Relaxed structures: Zn3Al2Se6

In Zn3Al2Se6, one Al atom in 8 (site 1 of 2) was replaced by Sc, Cd or Sn. All runs used one cell of 44 atoms, in which the atoms and the lattice relaxed.

Sc substituting for Al (site 1 of 2) in Zn3Al2Se6 (R3), 1 in 8, relaxed in r2SCAN:
{"group": "R3", "cell": {"a": 13.823, "c": 19.225}, "sites": [["Al", "3a", 0, 0, 0.5002], ["Al", "9b", 0.1657, 0.3342, 0.1699], ["Al", "9b", 0.1688, 0.8264, 0.8325], ["Sc", "3a", 0, 0, 0.8701], ["Se", "3a", 0, 0, 0.0169], ["Se", "3a", 0, 0, 0.3737], ["Se", "3a", 0, 0, 0.7224], ["Se", "9b", 0.0017, 0.5007, 0.0514], ["Se", "9b", 0.0021, 0.4998, 0.3733], ["Se", "9b", 0.0043, 0.334, 0.872], ["Se", "9b", 0.0052, 0.8432, 0.2029], ["Se", "9b", 0.1461, 0.6681, 0.5367], ["Se", "9b", 0.1658, 0.1613, 0.5421], ["Se", "9b", 0.1686, 0.3373, 0.0435], ["Zn", "9b", 0.0023, 0.8267, 0.9961], ["Zn", "9b", 0.0036, 0.3458, 0.9996], ["Zn", "9b", 0.0109, 0.8338, 0.3313], ["Zn", "9b", 0.1691, 0.1549, 0.6711]]}

Sc substituting for Al (site 1 of 2) in Zn3Al2Se6 (R3), 1 in 8, relaxed in PBEsol:
{"group": "R3", "cell": {"a": 13.702, "c": 19.054}, "sites": [["Al", "3a", 0, 0, 0.5009], ["Al", "9b", 0.1665, 0.3346, 0.1703], ["Al", "9b", 0.1693, 0.827, 0.8331], ["Sc", "3a", 0, 0, 0.8731], ["Se", "3a", 0, 0, 0.0195], ["Se", "3a", 0, 0, 0.3734], ["Se", "3a", 0, 0, 0.7241], ["Se", "9b", 0.0009, 0.8345, 0.5421], ["Se", "9b", 0.0018, 0.5009, 0.0533], ["Se", "9b", 0.0025, 0.4999, 0.3729], ["Se", "9b", 0.0037, 0.3363, 0.5381], ["Se", "9b", 0.0052, 0.8472, 0.2024], ["Se", "9b", 0.1472, 0.6721, 0.5353], ["Se", "9b", 0.1686, 0.3374, 0.0425], ["Zn", "9b", 0.0018, 0.8266, 0.9951], ["Zn", "9b", 0.0034, 0.3463, 0.9992], ["Zn", "9b", 0.0113, 0.8339, 0.3309], ["Zn", "9b", 0.1687, 0.1543, 0.6712]]}

Cd substituting for Al (site 1 of 2) in Zn3Al2Se6 (R3), 1 in 8, relaxed in r2SCAN:
{"group": "R3", "cell": {"a": 13.748, "c": 19.385}, "sites": [["Al", "3a", 0, 0, 0.4997], ["Al", "9b", 0.001, 0.4985, 0.8361], ["Al", "9b", 0.1646, 0.8282, 0.8354], ["Cd", "3a", 0, 0, 0.8384], ["Se", "3a", 0, 0, 0.0456], ["Se", "3a", 0, 0, 0.3741], ["Se", "3a", 0, 0, 0.702], ["Se", "9b", 0.0001, 0.5004, 0.376], ["Se", "9b", 0.0009, 0.3365, 0.5402], ["Se", "9b", 0.0032, 0.8406, 0.2057], ["Se", "9b", 0.152, 0.6711, 0.5415], ["Se", "9b", 0.1664, 0.8315, 0.3837], ["Se", "9b", 0.1664, 0.3347, 0.0442], ["Se", "9b", 0.1669, 0.6676, 0.2043], ["Zn", "9b", 0.0009, 0.343, 0.0007], ["Zn", "9b", 0.0032, 0.8407, 0.9984], ["Zn", "9b", 0.0088, 0.8314, 0.3326], ["Zn", "9b", 0.1695, 0.6758, 0.3314]]}

Cd substituting for Al (site 1 of 2) in Zn3Al2Se6 (R3), 1 in 8, relaxed in PBEsol:
{"group": "R3", "cell": {"a": 13.62, "c": 19.22}, "sites": [["Al", "3a", 0, 0, 0.501], ["Al", "9b", 0.0011, 0.499, 0.8365], ["Al", "9b", 0.1644, 0.8287, 0.8362], ["Cd", "3a", 0, 0, 0.838], ["Se", "3a", 0, 0, 0.049], ["Se", "3a", 0, 0, 0.3743], ["Se", "3a", 0, 0, 0.7014], ["Se", "9b", 0.0028, 0.8445, 0.2055], ["Se", "9b", 0.0044, 0.8324, 0.5371], ["Se", "9b", 0.0054, 0.336, 0.5398], ["Se", "9b", 0.1535, 0.6758, 0.5407], ["Se", "9b", 0.1664, 0.8329, 0.709], ["Se", "9b", 0.1664, 0.3344, 0.0433], ["Se", "9b", 0.1664, 0.8314, 0.3858], ["Zn", "9b", 0.0007, 0.3434, 0.0004], ["Zn", "9b", 0.0029, 0.842, 0.9979], ["Zn", "9b", 0.0093, 0.8316, 0.3324], ["Zn", "9b", 0.1686, 0.6759, 0.3309]]}

Sn substituting for Al (site 1 of 2) in Zn3Al2Se6 (R3), 1 in 8, spin-polarized, relaxed in r2SCAN:
{"group": "R3", "cell": {"a": 13.815, "c": 19.36}, "sites": [["Al", "3a", 0, 0, 0.4997], ["Al", "9b", 0.0003, 0.4975, 0.8359], ["Al", "9b", 0.1686, 0.8254, 0.8333], ["Se", "3a", 0, 0, 0.0391], ["Se", "3a", 0, 0, 0.3742], ["Se", "3a", 0, 0, 0.7063], ["Se", "9b", 0.0003, 0.4999, 0.0512], ["Se", "9b", 0.0046, 0.3334, 0.8729], ["Se", "9b", 0.0059, 0.8431, 0.2051], ["Se", "9b", 0.1422, 0.6699, 0.5402], ["Se", "9b", 0.1663, 0.3336, 0.7078], ["Se", "9b", 0.167, 0.1629, 0.5396], ["Se", "9b", 0.1677, 0.3359, 0.044], ["Sn", "3a", 0, 0, 0.8458], ["Zn", "9b", 0.0031, 0.3448, 0.0002], ["Zn", "9b", 0.0039, 0.8384, 0.9985], ["Zn", "9b", 0.0101, 0.8326, 0.3327], ["Zn", "9b", 0.1689, 0.6781, 0.3337]]}

Sn substituting for Al (site 1 of 2) in Zn3Al2Se6 (R3), 1 in 8, spin-polarized, relaxed in PBEsol:
{"group": "R3", "cell": {"a": 13.695, "c": 19.19}, "sites": [["Al", "3a", 0, 0, 0.5011], ["Al", "9b", 0.0003, 0.4982, 0.8364], ["Al", "9b", 0.1691, 0.8256, 0.834], ["Se", "3a", 0, 0, 0.0392], ["Se", "3a", 0, 0, 0.3743], ["Se", "3a", 0, 0, 0.7067], ["Se", "9b", 0.0006, 0.5001, 0.0533], ["Se", "9b", 0.0012, 0.8327, 0.5396], ["Se", "9b", 0.0041, 0.3374, 0.5391], ["Se", "9b", 0.0059, 0.848, 0.2047], ["Se", "9b", 0.142, 0.6741, 0.5392], ["Se", "9b", 0.1658, 0.3334, 0.7075], ["Se", "9b", 0.1679, 0.336, 0.0431], ["Sn", "3a", 0, 0, 0.8479], ["Zn", "9b", 0.0031, 0.3453, 0.9998], ["Zn", "9b", 0.0033, 0.8374, 0.9976], ["Zn", "9b", 0.0105, 0.833, 0.3324], ["Zn", "9b", 0.169, 0.6784, 0.3339]]}
